Relaxed point defects in CdSc2SeS3 (R-3m)

Each is one defect in a periodic cell, named by the atoms that it adds and removes. Nearby atoms may have rearranged, and its site needn't be the most stable one. Unless it was free, the lattice is the bulk crystal's, which may come from another functional.

One S vacancy (Cd10S29Sc20Se10), relaxed in r2SCAN+rVV10:
69
Lattice="7.6721 -4.4295 6.2694 11.5081 6.6442 0 -15.3441 13.2884 0" pbc="T T T"
Sc 1.907 3.321 0.004
Sc 7.646 6.631 0.001
Sc 1.927 9.984 0.008
Sc 5.748 10.007 0.039
Sc -3.826 13.291 0.004
Sc -9.6 16.595 0.001
Sc -5.682 9.929 0.094
Sc -1.962 9.947 0.058
Sc 3.917 13.244 0.085
S -13.244 12.077 1.439
Se 3.818 2.18 1.481
S 7.675 2.424 1.493
S -0.053 2.477 1.505
S 1.659 5.437 1.505
S 5.914 5.431 1.491
S 9.41 5.438 1.479
Se 0.006 8.828 1.519
Se -7.694 8.867 1.495
Se 7.693 8.868 1.513
S -3.801 8.994 1.525
S 3.837 9.047 1.476
S -9.769 12.074 1.474
S -5.571 12.079 1.505
S -2.087 12.079 1.494
S 2.115 12.07 1.497
S 5.665 12.074 1.51
Se -3.792 15.52 1.479
S 0.01 15.708 1.462
Cd -2.731 5.998 1.938
Cd 11.516 6.66 2.147
Cd 3.795 6.632 2.175
Cd -7.678 13.286 2.181
Cd 0.013 13.291 2.16
Sc 7.672 4.45 3.125
Sc -3.82 11.007 3.101
Sc 3.919 11.079 3.096
Sc -0.023 17.707 3.1
Sc 0.126 4.352 3.279
Cd 3.895 2.179 4.082
Cd 11.556 2.179 4.086
Cd -7.626 8.823 4.088
Cd 0.042 8.841 4.145
Cd 7.715 8.835 4.138
Se -3.79 6.623 4.627
S 3.849 -0.229 4.786
Se 7.613 0.029 4.821
S -1.688 3.402 4.796
S 1.81 3.388 4.833
S 5.952 3.42 4.8
S 9.445 3.432 4.766
S 13.609 3.441 4.794
S 17.083 3.385 4.76
S 0.047 6.407 4.793
S 7.662 6.42 4.813
Se 3.836 6.628 4.784
Se 11.516 6.647 4.766
S 5.601 10.039 4.781
S -5.58 10.081 4.796
S -2.067 10.065 4.784
S 2.132 10.072 4.776
S -3.852 13.06 4.791
S 3.842 13.063 4.78
Se -0.002 13.284 4.775
Sc 5.722 -1.226 6.198
Sc 7.751 2.293 6.205
Sc -1.932 5.552 6.227
Sc -3.816 8.798 6.196
Sc 5.818 12.188 6.19
Sc 1.935 12.167 6.268
